Relaxed structures from a DFT study of OH on S's site in free-standing monolayer 1T-ZrS2

They can include metastable forms and reference structures, such as a clean host or a free molecule. Learned potentials proposed many of the starting structures, and made any amorphous part.

A slab (HOS71Zr36, charge +1), relaxed in HSE06:
109
Lattice="22.0655 0 0 -11.0328 19.1093 0 0 0 19" pbc="T T F"
S 1.871 1.043 7.855
S 20.196 1.043 7.855
S 0.001 4.284 7.857
S 5.549 1.084 8.022
S 16.517 1.084 8.022
S 3.721 4.272 7.97
S 18.345 4.272 7.97
S -1.873 7.449 8.024
S 1.875 7.449 8.025
S -7.357 16.947 8.022
S 7.358 16.947 8.022
S 11.033 16.938 7.969
S 9.202 1.078 8.089
S 12.865 1.078 8.089
S 7.363 4.261 8.101
S 11.033 4.262 8.125
S 14.704 4.261 8.101
S 5.532 7.43 8.102
S 9.2 7.435 8.147
S 12.866 7.435 8.147
S 16.535 7.43 8.102
S -3.694 10.614 8.091
S 0.001 10.621 8.068
S 3.696 10.614 8.092
S 7.369 10.608 8.126
S 11.033 10.609 8.147
S 14.698 10.608 8.126
S -5.526 13.786 8.09
S -1.842 13.798 8.085
S 1.843 13.798 8.085
S 5.527 13.786 8.09
S 9.203 13.788 8.1
S 12.864 13.788 8.1
S -3.673 16.983 8.065
S 0.001 16.99 8.084
S 3.674 16.983 8.066
Zr 1.876 3.206 9.219
Zr 20.189 3.206 9.218
Zr 11.034 19.07 9.221
Zr 3.681 -0.001 9.363
Zr 18.386 -0.001 9.362
Zr 0.001 6.372 9.364
Zr 11.034 0 9.519
Zr 5.53 3.177 9.496
Zr 9.198 3.186 9.541
Zr 12.867 3.186 9.542
Zr 16.535 3.178 9.496
Zr -3.677 6.385 9.498
Zr 3.68 6.385 9.498
Zr -5.519 9.558 9.542
Zr -1.834 9.559 9.493
Zr 1.835 9.559 9.494
Zr 5.52 9.558 9.544
Zr -7.354 12.736 9.542
Zr -3.677 12.739 9.521
Zr 0.001 12.742 9.513
Zr 3.678 12.739 9.521
Zr 7.355 12.736 9.542
Zr -9.182 15.917 9.493
Zr -5.51 15.925 9.491
Zr -1.836 15.923 9.511
Zr 1.837 15.923 9.511
Zr 5.511 15.925 9.492
Zr 9.182 15.918 9.495
Zr -3.674 19.103 9.491
Zr 3.676 19.103 9.491
Zr 7.356 6.37 9.56
Zr 11.034 6.372 9.586
Zr 14.711 6.37 9.561
Zr 9.196 9.554 9.586
Zr 12.87 9.554 9.586
Zr 11.033 12.74 9.559
O 0.001 2.122 10.18
S 3.554 2.133 10.798
S 18.513 2.133 10.798
S -1.785 5.194 10.799
S 1.786 5.194 10.799
S -9.264 18.15 10.798
S 9.266 18.151 10.798
S 7.318 2.115 10.941
S 14.748 2.115 10.941
S 5.474 5.282 10.941
S 16.592 5.283 10.941
S 0.001 8.431 10.882
S -3.652 8.464 10.943
S 3.653 8.464 10.944
S -1.834 11.663 10.941
S 1.835 11.664 10.942
S -7.367 14.9 10.941
S -3.688 14.874 10.94
S 0.001 14.863 10.945
S 3.689 14.874 10.94
S 7.368 14.9 10.941
S 11.034 14.913 10.939
S -5.569 18.078 10.88
S -1.853 18.051 10.939
S 1.854 18.051 10.939
S 5.57 18.079 10.88
S 11.033 2.116 10.968
S 9.181 5.294 10.994
S 12.885 5.294 10.995
S 7.337 8.488 10.995
S 11.033 8.493 11.019
S 14.729 8.488 10.995
S -5.51 11.681 10.97
S 5.511 11.682 10.97
S 9.19 11.697 10.994
S 12.877 11.697 10.994
H 0 2.124 11.145

A slab (HOS71Zr36, charge +1), relaxed in HSE06:
109
Lattice="22.0655 0 0 -11.0328 19.1093 0 0 0 19" pbc="T T F"
S 20.177 0.993 7.423
S 1.99 1.067 7.393
S 0.013 4.343 7.424
S 16.444 1.107 7.528
S 18.408 4.235 7.542
S 9.197 13.698 7.539
S 7.356 16.982 7.518
S 11.012 17.036 7.512
S 5.563 1.077 7.611
S 3.681 4.247 7.563
S 14.691 4.259 7.638
S 5.534 7.427 7.635
S 16.541 7.431 7.626
S -1.852 7.463 7.577
S 1.864 7.459 7.584
S -3.68 10.624 7.642
S -0.002 10.627 7.635
S 3.686 10.612 7.633
S 7.361 10.594 7.648
S 14.708 10.61 7.648
S -5.51 13.8 7.632
S 1.831 13.804 7.632
S 5.518 13.776 7.603
S 12.87 13.784 7.595
S -7.327 16.985 7.574
S 3.651 17.004 7.612
S 9.199 1.077 7.674
S 12.849 1.078 7.663
S 7.367 4.252 7.662
S 11.029 4.25 7.69
S 9.2 7.423 7.679
S 12.863 7.425 7.667
S 11.035 10.592 7.651
S -1.842 13.807 7.652
S -3.667 16.998 7.652
S -0.008 17.002 7.659
Zr 18.259 0.071 8.81
Zr 0.147 0.194 8.77
Zr 9.202 15.792 8.815
Zr -1.728 3.13 8.879
Zr 1.767 3.184 8.913
Zr 0 6.379 8.949
Zr -9.206 15.947 8.941
Zr 3.732 0.006 8.993
Zr 5.499 3.197 9.049
Zr 16.562 3.233 9.014
Zr -3.651 6.351 8.993
Zr 3.67 6.359 9.016
Zr 3.668 12.74 9.05
Zr 5.512 15.922 8.982
Zr 7.369 0.007 9.094
Zr 11.021 0.007 9.105
Zr 14.664 0.003 9.082
Zr 9.188 3.192 9.125
Zr 12.87 3.193 9.117
Zr 7.351 6.365 9.102
Zr 11.032 6.368 9.124
Zr 14.717 6.378 9.079
Zr 5.506 9.537 9.076
Zr 9.194 9.542 9.105
Zr 12.882 9.544 9.089
Zr -5.505 9.551 9.071
Zr -1.838 9.557 9.067
Zr 1.837 9.557 9.058
Zr -7.346 12.748 9.056
Zr -3.676 12.738 9.082
Zr -0.004 12.739 9.077
Zr 7.33 12.702 9.07
Zr 11.062 12.706 9.064
Zr -5.515 15.919 9.055
Zr -1.841 15.924 9.086
Zr 1.834 15.918 9.061
O 0.031 2.132 9.521
S 18.484 2.096 10.333
S -9.276 18.147 10.338
S 9.237 18.113 10.266
S 3.574 2.138 10.402
S -1.791 5.204 10.37
S 1.795 5.236 10.395
S -7.41 14.905 10.448
S 7.411 14.911 10.392
S 10.999 14.919 10.382
S 5.581 18.073 10.396
S 7.316 2.132 10.518
S 11.037 2.125 10.547
S 14.762 2.132 10.488
S 5.475 5.3 10.492
S 12.895 5.315 10.538
S 16.598 5.292 10.47
S -3.663 8.45 10.475
S 0.002 8.452 10.458
S 3.664 8.464 10.484
S 7.342 8.495 10.527
S 11.041 8.504 10.539
S 14.726 8.491 10.517
S -5.526 11.682 10.502
S -1.839 11.671 10.509
S 1.848 11.677 10.495
S 5.514 11.685 10.5
S 9.198 11.7 10.499
S 12.874 11.698 10.505
S -3.695 14.869 10.508
S 0.01 14.865 10.509
S 3.713 14.879 10.465
S -1.846 18.048 10.532
S 1.853 18.042 10.519
S -5.554 18.06 10.483
S 9.183 5.314 10.551
H 9.201 18.089 11.607

A slab (HOS71Zr36, net moment 1 μB), relaxed in HSE06:
109
Lattice="22.0655 0 0 -11.0328 19.1093 0 0 0 19" pbc="T T F"
S 1.873 1.041 7.855
S 20.193 1.042 7.854
S 0 4.286 7.855
S 18.35 4.268 7.949
S 5.547 1.079 8.015
S 16.518 1.079 8.014
S 3.716 4.268 7.951
S -1.869 7.449 8.015
S 1.869 7.449 8.015
S 11.033 16.943 7.95
S -7.355 16.951 8.015
S 7.355 16.951 8.014
S 9.2 1.074 8.079
S 12.864 1.074 8.078
S 7.361 4.258 8.083
S 11.032 4.258 8.097
S 14.704 4.259 8.082
S 5.53 7.43 8.082
S 9.197 7.433 8.12
S 12.867 7.433 8.121
S 16.535 7.43 8.082
S -3.692 10.616 8.079
S 0 10.621 8.054
S 3.692 10.616 8.079
S 7.365 10.61 8.097
S 11.033 10.612 8.12
S 14.7 10.61 8.097
S -5.524 13.789 8.079
S -1.842 13.799 8.077
S 1.842 13.799 8.077
S 5.524 13.789 8.078
S 9.201 13.79 8.082
S 12.864 13.79 8.082
S -3.674 16.984 8.055
S 0 16.99 8.077
S 3.674 16.984 8.054
Zr 1.876 3.206 9.219
Zr 20.187 3.206 9.219
Zr 11.033 19.069 9.221
Zr 3.678 0 9.368
Zr 18.387 0 9.366
Zr 0 6.37 9.367
Zr 11.033 0.001 9.511
Zr 5.529 3.178 9.483
Zr 9.197 3.188 9.526
Zr 12.867 3.187 9.526
Zr 16.535 3.179 9.481
Zr -3.679 6.384 9.482
Zr 3.679 6.383 9.482
Zr 7.355 6.369 9.539
Zr 14.71 6.37 9.539
Zr -1.837 9.556 9.486
Zr 1.836 9.557 9.486
Zr 5.521 9.556 9.526
Zr 16.544 9.557 9.526
Zr -3.679 12.739 9.512
Zr 0 12.74 9.506
Zr 3.679 12.739 9.511
Zr 7.356 12.735 9.526
Zr 11.032 12.74 9.538
Zr 14.709 12.735 9.526
Zr -9.183 15.917 9.481
Zr -5.514 15.925 9.487
Zr -1.838 15.924 9.506
Zr 1.838 15.924 9.506
Zr 5.513 15.925 9.486
Zr 9.183 15.917 9.481
Zr -3.677 19.106 9.487
Zr 3.677 19.106 9.485
Zr 11.032 6.372 9.559
Zr 9.196 9.553 9.559
Zr 12.869 9.553 9.559
O 0 2.121 10.182
S 3.557 2.135 10.797
S 18.508 2.135 10.796
S -1.789 5.197 10.797
S 1.789 5.197 10.797
S -9.265 18.146 10.797
S 9.264 18.146 10.797
S 7.319 2.119 10.94
S 14.747 2.119 10.939
S 5.479 5.286 10.928
S 16.586 5.286 10.927
S 0 8.433 10.879
S -3.656 8.463 10.94
S 3.656 8.463 10.939
S -1.837 11.663 10.935
S 1.837 11.663 10.935
S -7.371 14.897 10.939
S -3.689 14.871 10.935
S 0 14.863 10.945
S 3.689 14.872 10.935
S 7.37 14.896 10.938
S 11.032 14.906 10.927
S -5.568 18.077 10.88
S -1.852 18.053 10.935
S 1.852 18.053 10.935
S 5.567 18.077 10.878
S 11.032 2.117 10.956
S 9.181 5.297 10.975
S 12.883 5.297 10.975
S 7.34 8.488 10.975
S 11.032 8.493 11.002
S 14.725 8.488 10.975
S -5.512 11.68 10.957
S 5.512 11.68 10.956
S 9.191 11.694 10.975
S 12.874 11.693 10.975
H 0.003 2.122 11.146

A slab (HOS71Zr36, net moment 1 μB), relaxed in HSE06:
109
Lattice="22.0655 0 0 -11.0328 19.1093 0 0 0 19" pbc="T T F"
S 20.179 0.996 7.426
S 1.981 1.063 7.383
S 0.015 4.341 7.419
S 16.457 1.099 7.506
S 18.41 4.234 7.532
S 9.196 13.712 7.525
S 7.351 16.974 7.531
S 11.013 17.032 7.525
S 5.561 1.077 7.593
S 9.199 1.072 7.641
S 12.852 1.075 7.638
S 3.676 4.247 7.554
S 7.362 4.251 7.635
S 14.695 4.254 7.612
S 5.529 7.43 7.614
S 12.865 7.429 7.631
S 16.546 7.432 7.606
S -1.85 7.461 7.566
S 1.862 7.46 7.58
S -3.678 10.625 7.63
S 0.001 10.628 7.631
S 3.685 10.616 7.629
S 7.359 10.598 7.636
S 11.032 10.597 7.633
S 14.71 10.614 7.631
S -5.511 13.801 7.619
S -1.839 13.806 7.644
S 1.835 13.803 7.626
S 5.517 13.779 7.605
S 12.871 13.79 7.59
S -7.33 16.979 7.565
S -3.668 16.993 7.637
S -0.006 16.995 7.645
S 3.655 16.996 7.606
S 11.029 4.248 7.656
S 9.197 7.427 7.651
Zr 18.26 0.068 8.825
Zr 0.145 0.192 8.783
Zr 9.201 15.791 8.845
Zr -1.728 3.126 8.871
Zr 1.767 3.18 8.911
Zr -0.001 6.377 8.949
Zr 3.729 0.002 8.978
Zr 5.497 3.195 9.03
Zr 16.562 3.224 8.999
Zr -3.654 6.347 8.985
Zr 3.673 6.36 9.008
Zr -7.352 12.749 9.049
Zr -5.519 15.922 9.048
Zr 5.517 15.924 8.992
Zr 12.854 15.949 8.951
Zr 7.367 0.006 9.072
Zr 11.024 0.005 9.082
Zr 14.668 0.002 9.061
Zr 9.189 3.192 9.093
Zr 12.872 3.191 9.084
Zr 7.352 6.366 9.077
Zr 11.032 6.368 9.09
Zr 14.715 6.376 9.05
Zr 5.51 9.543 9.068
Zr 9.194 9.545 9.085
Zr 12.879 9.547 9.067
Zr -5.508 9.55 9.058
Zr -1.838 9.557 9.058
Zr 1.839 9.557 9.056
Zr -3.679 12.741 9.073
Zr 0 12.741 9.074
Zr 3.674 12.742 9.056
Zr 7.336 12.707 9.064
Zr 11.054 12.711 9.053
Zr -1.84 15.925 9.076
Zr 1.838 15.922 9.06
O 0.03 2.134 9.527
S 18.48 2.105 10.335
S -9.267 18.147 10.344
S 9.239 18.116 10.276
S 3.581 2.137 10.395
S -1.795 5.204 10.367
S 1.796 5.234 10.397
S -7.406 14.9 10.449
S 7.403 14.903 10.409
S 11.006 14.909 10.397
S 5.571 18.077 10.402
S 7.32 2.133 10.496
S 11.036 2.127 10.519
S 14.754 2.135 10.47
S 5.48 5.3 10.477
S 9.186 5.312 10.527
S 12.893 5.314 10.509
S 16.59 5.292 10.459
S -3.667 8.451 10.464
S -0.001 8.453 10.455
S 3.665 8.464 10.479
S 7.346 8.491 10.511
S 11.041 8.499 10.515
S 14.724 8.488 10.494
S -5.527 11.678 10.492
S -1.841 11.67 10.506
S 1.846 11.674 10.496
S 5.519 11.682 10.508
S 9.199 11.691 10.493
S 12.871 11.692 10.501
S -3.694 14.87 10.501
S 0.006 14.866 10.505
S 3.708 14.879 10.473
S -1.845 18.05 10.515
S 1.852 18.05 10.514
S -5.551 18.062 10.479
H 9.195 18.107 11.617

A slab (HOS71Zr36, charge -1), relaxed in r2SCAN+rVV10:
109
Lattice="22.0701 0 0 -11.035 19.1132 0 0 0 19" pbc="T T F"
S 20.154 1.017 7.614
S 16.515 1.057 7.733
S 18.415 4.236 7.723
S 7.332 16.96 7.731
S 11.038 17.015 7.72
S 1.914 1.098 7.809
S 5.54 1.071 7.818
S 9.191 1.057 7.823
S 12.859 1.055 7.791
S 7.341 4.236 7.832
S 11.028 4.238 7.793
S 14.709 4.243 7.756
S 0.069 4.293 7.809
S -1.824 7.447 7.793
S 1.858 7.448 7.818
S 5.499 7.424 7.831
S 9.182 7.425 7.792
S 12.872 7.43 7.765
S 16.567 7.427 7.764
S -3.668 10.625 7.794
S 0.012 10.622 7.822
S 3.671 10.616 7.822
S 7.345 10.616 7.792
S 11.032 10.617 7.764
S 14.72 10.622 7.769
S -5.506 13.81 7.793
S -1.832 13.808 7.816
S 1.835 13.8 7.817
S 5.503 13.794 7.789
S 9.19 13.802 7.752
S 12.877 13.819 7.761
S -7.335 16.996 7.791
S -3.669 16.998 7.822
S -0.005 16.989 7.818
S 3.662 16.981 7.789
S 3.595 4.2 7.952
Zr 18.387 -0.002 9.127
Zr -0.02 0.112 9.127
Zr -1.752 3.114 9.129
Zr 3.664 0.035 9.243
Zr 14.71 0.001 9.223
Zr 12.874 3.185 9.223
Zr 16.58 3.184 9.162
Zr -3.647 6.338 9.193
Zr 0.025 6.341 9.243
Zr 11.033 6.367 9.215
Zr 14.727 6.366 9.191
Zr -5.507 9.55 9.209
Zr -1.829 9.54 9.247
Zr 9.191 9.557 9.214
Zr 12.877 9.559 9.201
Zr -3.68 12.741 9.242
Zr 7.356 12.743 9.219
Zr -7.358 12.755 9.208
Zr 11.036 12.757 9.189
Zr -5.526 15.945 9.246
Zr 1.836 15.926 9.249
Zr 5.517 15.924 9.221
Zr -9.209 15.972 9.189
Zr 9.208 15.954 9.158
Zr 7.344 0.009 9.285
Zr 11.029 0.004 9.258
Zr 5.457 3.18 9.29
Zr 9.171 3.184 9.256
Zr 3.645 6.322 9.291
Zr 7.34 6.361 9.256
Zr 1.84 9.541 9.285
Zr 5.504 9.537 9.255
Zr -0.003 12.735 9.265
Zr 3.679 12.734 9.257
Zr -1.846 15.929 9.265
Zr 1.7 3.105 9.569
O -0.144 2.04 9.873
S 14.743 2.133 10.639
S 18.438 2.11 10.583
S -1.845 5.218 10.631
S 12.889 5.315 10.65
S 16.562 5.289 10.625
S 11.044 8.501 10.65
S 14.714 8.487 10.64
S 9.208 11.691 10.647
S 12.867 11.685 10.638
S 7.38 14.886 10.636
S 11.022 14.885 10.621
S -9.277 18.091 10.629
S 5.538 18.063 10.63
S 9.207 18.096 10.581
S 7.379 2.121 10.718
S 11.055 2.132 10.683
S 5.534 5.319 10.727
S 9.212 5.319 10.682
S -3.688 8.465 10.654
S -0.016 8.506 10.7
S 3.687 8.516 10.718
S 7.373 8.505 10.682
S -5.533 11.672 10.66
S -1.85 11.679 10.69
S 1.843 11.692 10.707
S 5.535 11.693 10.682
S -7.388 14.873 10.652
S -3.685 14.857 10.69
S 0.005 14.868 10.7
S 3.69 14.875 10.682
S -5.515 18.031 10.7
S -1.827 18.048 10.707
S 1.853 18.057 10.683
S 3.77 2.03 10.777
S 1.804 5.434 10.777
H 1.543 3.014 11.386

A slab (HOS71Zr36, charge -1), relaxed in HSE06:
109
Lattice="22.0655 0 0 -11.0328 19.1093 0 0 0 19" pbc="T T F"
S 20.146 1.012 7.624
S 16.51 1.05 7.748
S 18.41 4.231 7.721
S 11.033 17.011 7.73
S 12.856 1.049 7.811
S 1.919 1.093 7.82
S 5.541 1.068 7.834
S 9.191 1.052 7.842
S 7.339 4.23 7.841
S 11.025 4.231 7.799
S 14.703 4.237 7.757
S 0.07 4.297 7.814
S -1.821 7.449 7.792
S 1.858 7.449 7.824
S 5.496 7.424 7.836
S 9.178 7.422 7.789
S 12.867 7.427 7.758
S 16.562 7.427 7.756
S -3.666 10.627 7.798
S 0.013 10.626 7.833
S 3.67 10.62 7.833
S 7.34 10.618 7.795
S 11.027 10.617 7.76
S 14.718 10.623 7.767
S -5.503 13.809 7.804
S -1.829 13.809 7.834
S 1.836 13.802 7.84
S 5.5 13.796 7.808
S 9.185 13.801 7.76
S 12.875 13.817 7.765
S -7.331 16.992 7.805
S -3.665 16.993 7.842
S -0.003 16.985 7.844
S 3.661 16.976 7.816
S 7.327 16.956 7.75
S 3.597 4.198 7.962
Zr -0.019 0.117 9.129
Zr -1.747 3.11 9.124
Zr 7.35 19.106 9.14
Zr 14.707 0.002 9.239
Zr 12.871 3.184 9.225
Zr 16.577 3.184 9.157
Zr -3.647 6.337 9.176
Zr 0.024 6.34 9.241
Zr 7.338 6.359 9.25
Zr 11.03 6.365 9.204
Zr 14.723 6.364 9.176
Zr -5.507 9.548 9.199
Zr -1.829 9.539 9.244
Zr 9.189 9.554 9.203
Zr 12.873 9.556 9.185
Zr -3.68 12.738 9.246
Zr 7.355 12.74 9.223
Zr -7.356 12.752 9.206
Zr 11.034 12.754 9.183
Zr 5.517 15.92 9.239
Zr 9.208 15.95 9.162
Zr -9.208 15.967 9.189
Zr 3.664 0.035 9.252
Zr 7.342 0.008 9.296
Zr 11.027 0.004 9.276
Zr 5.455 3.178 9.296
Zr 9.169 3.183 9.262
Zr 3.642 6.321 9.291
Zr 1.839 9.54 9.285
Zr 5.503 9.535 9.254
Zr -0.003 12.733 9.277
Zr 3.678 12.732 9.269
Zr -5.526 15.941 9.255
Zr -1.846 15.925 9.281
Zr 1.836 15.923 9.271
Zr 1.701 3.106 9.57
O -0.145 2.042 9.857
S 14.742 2.14 10.637
S 18.434 2.116 10.575
S -1.849 5.22 10.614
S 12.887 5.32 10.634
S 16.558 5.292 10.605
S -3.69 8.461 10.637
S 11.042 8.499 10.629
S 14.708 8.484 10.618
S -5.534 11.665 10.649
S 9.209 11.684 10.635
S 12.863 11.678 10.623
S -7.389 14.865 10.647
S 7.383 14.879 10.638
S 11.021 14.877 10.614
S -9.277 18.084 10.624
S 5.539 18.06 10.639
S 9.208 18.092 10.579
S 7.378 2.123 10.719
S 11.053 2.137 10.685
S 5.533 5.32 10.719
S 9.211 5.322 10.671
S -0.018 8.507 10.691
S 3.688 8.515 10.71
S 7.374 8.503 10.668
S -1.852 11.673 10.687
S 1.842 11.687 10.708
S 5.537 11.687 10.679
S -3.686 14.85 10.693
S 0.003 14.862 10.71
S 3.691 14.868 10.694
S -5.514 18.025 10.703
S -1.828 18.045 10.716
S 1.853 18.055 10.696
S 3.771 2.029 10.776
S 1.802 5.44 10.769
H 1.545 3.019 11.376

A slab (HOS71Zr36, charge -2, net moment 1 μB), relaxed in r2SCAN+rVV10:
109
Lattice="22.0701 0 0 -11.035 19.1132 0 0 0 19" pbc="T T F"
S 20.155 1.018 7.613
S 16.519 1.059 7.722
S 14.712 4.247 7.747
S 18.417 4.236 7.723
S 9.195 13.803 7.749
S 7.338 16.961 7.723
S 11.038 17.016 7.724
S 1.913 1.098 7.807
S 5.537 1.07 7.808
S 9.191 1.058 7.801
S 12.863 1.059 7.777
S 7.342 4.237 7.815
S 11.031 4.242 7.784
S 0.069 4.293 7.807
S -1.826 7.447 7.784
S 1.856 7.446 7.807
S 5.501 7.425 7.815
S 9.187 7.428 7.786
S 12.874 7.433 7.761
S 16.569 7.429 7.766
S -3.672 10.623 7.783
S 0.011 10.62 7.808
S 3.673 10.616 7.802
S 7.35 10.618 7.785
S 11.035 10.619 7.762
S 14.721 10.623 7.775
S -5.51 13.808 7.784
S -1.834 13.807 7.801
S 1.836 13.8 7.791
S 5.51 13.795 7.778
S 12.879 13.821 7.768
S -7.339 16.994 7.785
S -3.672 16.998 7.808
S -0.005 16.989 7.791
S 3.667 16.983 7.773
S 3.593 4.198 7.944
Zr -0.021 0.111 9.128
Zr -1.755 3.114 9.128
Zr 7.35 19.11 9.127
Zr 3.667 0.029 9.241
Zr 11.03 0.001 9.24
Zr 14.708 0 9.208
Zr 9.175 3.183 9.243
Zr 12.874 3.185 9.214
Zr 16.575 3.185 9.161
Zr -3.649 6.341 9.195
Zr 0.021 6.347 9.239
Zr 7.343 6.362 9.245
Zr 11.037 6.369 9.214
Zr 14.726 6.368 9.195
Zr -1.832 9.544 9.24
Zr 5.505 9.541 9.244
Zr -5.507 9.552 9.215
Zr 9.195 9.559 9.215
Zr 12.879 9.56 9.208
Zr -3.68 12.741 9.236
Zr -0.004 12.736 9.247
Zr 3.676 12.737 9.241
Zr 7.357 12.743 9.216
Zr -7.356 12.754 9.217
Zr 11.039 12.755 9.196
Zr -5.524 15.94 9.242
Zr -1.846 15.927 9.247
Zr 1.834 15.925 9.231
Zr 5.515 15.923 9.208
Zr 9.207 15.95 9.162
Zr -9.209 15.968 9.197
Zr 7.346 0.006 9.27
Zr 5.459 3.179 9.278
Zr 3.646 6.325 9.278
Zr 1.839 9.544 9.268
Zr 1.698 3.104 9.569
O -0.147 2.04 9.873
S 14.738 2.13 10.633
S 18.436 2.109 10.586
S -1.843 5.218 10.631
S 12.885 5.311 10.649
S 16.561 5.287 10.633
S 7.374 14.884 10.635
S 11.02 14.885 10.634
S -9.278 18.094 10.632
S 5.532 18.06 10.623
S 9.205 18.097 10.586
S 7.378 2.121 10.706
S 11.052 2.128 10.676
S 5.533 5.318 10.715
S 9.208 5.315 10.679
S -3.686 8.464 10.656
S -0.015 8.51 10.698
S 3.687 8.514 10.706
S 7.368 8.502 10.679
S 11.039 8.497 10.653
S 14.713 8.485 10.653
S -5.531 11.672 10.664
S -1.847 11.681 10.689
S 1.841 11.691 10.692
S 5.529 11.692 10.677
S 9.203 11.688 10.65
S 12.866 11.684 10.654
S -7.387 14.874 10.658
S -3.681 14.859 10.69
S 0.003 14.868 10.684
S 3.686 14.873 10.674
S -5.512 18.031 10.699
S -1.829 18.048 10.692
S 1.849 18.055 10.674
S 3.773 2.032 10.772
S 1.807 5.437 10.771
H 1.53 3.006 11.387

A slab (HOS71Zr36, net moment 1 μB), relaxed in HSE06:
109
Lattice="22.0655 0 0 -11.0328 19.1093 0 0 0 19" pbc="T T F"
S 20.122 1.032 7.416
S 1.904 1.057 7.432
S -0.088 4.374 7.377
S 5.509 1.068 7.538
S 3.63 4.211 7.524
S 7.413 4.298 7.525
S 18.371 4.252 7.546
S -7.36 16.895 7.518
S 11.017 17.016 7.537
S 9.193 1.079 7.607
S 12.849 1.074 7.626
S 16.496 1.073 7.574
S 11.029 4.266 7.634
S 14.687 4.266 7.609
S 5.51 7.444 7.585
S 9.195 7.449 7.632
S 12.856 7.446 7.649
S 16.524 7.444 7.631
S -1.892 7.47 7.585
S 1.815 7.463 7.558
S -3.708 10.625 7.639
S -0.029 10.63 7.631
S 3.66 10.628 7.614
S 7.342 10.625 7.63
S 11.022 10.621 7.634
S -5.538 13.787 7.645
S -1.863 13.8 7.645
S 1.817 13.806 7.64
S 5.494 13.804 7.627
S 9.179 13.805 7.609
S 12.855 13.793 7.62
S -3.695 16.968 7.613
S -0.019 16.989 7.626
S 3.65 16.987 7.627
S 7.32 16.967 7.565
S 14.692 10.622 7.659
Zr 1.583 3.223 8.783
Zr 5.611 3.264 8.847
Zr -7.368 18.972 8.837
Zr 18.364 0.002 8.946
Zr -0.023 0.134 8.873
Zr 20.249 3.132 8.903
Zr 3.648 6.351 8.946
Zr 7.338 0.009 8.998
Zr 16.542 3.192 9.001
Zr -0.045 6.422 8.971
Zr 7.351 6.41 9.05
Zr 18.371 6.356 9.022
Zr 1.825 9.561 9.041
Zr 5.49 9.56 9.044
Zr 12.813 15.923 9.01
Zr 9.185 15.964 8.987
Zr 11.015 0.003 9.055
Zr 14.691 0.006 9.051
Zr 9.215 3.192 9.063
Zr 12.868 3.191 9.064
Zr 11.024 6.382 9.083
Zr 14.698 6.376 9.073
Zr -1.867 9.57 9.065
Zr 9.179 9.572 9.067
Zr 12.856 9.562 9.092
Zr 16.528 9.554 9.092
Zr -3.694 12.737 9.084
Zr -0.017 12.746 9.072
Zr 3.66 12.745 9.069
Zr 11.008 12.748 9.056
Zr 14.687 12.744 9.092
Zr 7.337 12.757 9.058
Zr -5.515 15.894 9.072
Zr -1.854 15.933 9.063
Zr 1.82 15.931 9.071
Zr 5.497 15.931 9.056
O -0.043 2.152 9.524
S 3.576 2.14 10.281
S 1.771 5.205 10.34
S -9.246 18.146 10.344
S 18.457 2.132 10.39
S 7.28 2.154 10.412
S -1.821 5.225 10.386
S 5.471 5.27 10.394
S 3.652 8.439 10.443
S -5.585 18.089 10.413
S 9.242 18.145 10.368
S 11.012 2.131 10.506
S 14.726 2.134 10.474
S 9.163 5.314 10.491
S 12.862 5.308 10.508
S 16.559 5.288 10.47
S -3.684 8.462 10.49
S -0.013 8.463 10.472
S 7.325 8.492 10.498
S 11.006 8.503 10.515
S 14.695 8.489 10.526
S -5.537 11.683 10.522
S -1.853 11.676 10.511
S 1.824 11.666 10.495
S 5.502 11.675 10.488
S 9.172 11.699 10.497
S 12.838 11.698 10.514
S -7.405 14.9 10.48
S -3.7 14.878 10.52
S -0.021 14.872 10.503
S 3.668 14.871 10.502
S 7.368 14.9 10.464
S 11.006 14.913 10.466
S -1.884 18.073 10.476
S 1.823 18.062 10.494
S 5.534 18.075 10.452
H 3.604 2.118 11.623
